Relaxed crystal structures

Sb3AsS6 (Pmc21), relaxed in HSE06+D3:
{"group": "Pmc2_1", "cell": {"a": 3.723, "b": 10.787, "c": 11.085}, "sites": [["Sb", "2a", 0, 0.0819, 0], ["Sb", "2a", 0, 0.2858, 0.3195], ["Sb", "2b", 0.5, 0.2233, 0.6243], ["As", "2b", 0.5, 0.4307, 0.9276], ["S", "2a", 0, 0.0606, 0.6813], ["S", "2a", 0, 0.3152, 0.8512], ["S", "2a", 0, 0.386, 0.5183], ["S", "2b", 0.5, 0.1302, 0.4215], ["S", "2b", 0.5, 0.1977, 0.0994], ["S", "2b", 0.5, 0.4512, 0.2586]]}

Sb2SeS2 (Pnma), relaxed in HSE06+D3:
{"group": "Pnma", "cell": {"a": 8.305, "b": 5.415, "c": 11.666}, "sites": [["Sb", "4c", 0.138, 0.25, 0.2307], ["Sb", "4c", 0.1545, 0.25, 0.9062], ["Se", "4c", 0.3568, 0.25, 0.073], ["S", "4c", 0.3666, 0.25, 0.7585], ["S", "4c", 0.3968, 0.25, 0.4034]]}

Sb2O3 (P212121), relaxed in HSE06+D3:
{"group": "P2_12_12_1", "cell": {"a": 7.346, "b": 7.412, "c": 11.395}, "sites": [["Sb", "4a", 0.0117, -0.0016, 0.2504], ["Sb", "4a", 0.0228, 0.5619, 0.7652], ["Sb", "4a", 0.2406, 0.2369, 0.0107], ["Sb", "4a", 0.2275, 0.2729, 0.4901], ["O", "4a", 0.0135, 0.3408, 0.3899], ["O", "4a", 0.0472, 0.6828, 0.611], ["O", "4a", 0.0715, 0.2109, 0.144], ["O", "4a", 0.1222, 0.7781, 0.8512], ["O", "4a", 0.1566, 0.4871, 0.9907], ["O", "4a", 0.253, 0.4284, 0.7462]]}

Tl3SbBr6 (P21/c), relaxed in HSE06+D3:
{"group": "P2_1/c", "cell": {"a": 7.36, "b": 8.559, "c": 13.2, "beta": 121.64}, "sites": [["Tl", "2a", 0, 0, 0], ["Tl", "4e", 0.2058, 0.0929, 0.7522], ["Sb", "2d", 0.5, 0, 0.5], ["Br", "4e", 0.1323, 0.1619, 0.451], ["Br", "4e", 0.292, 0.7118, 0.4391], ["Br", "4e", 0.3935, 0.0425, 0.2657]]}
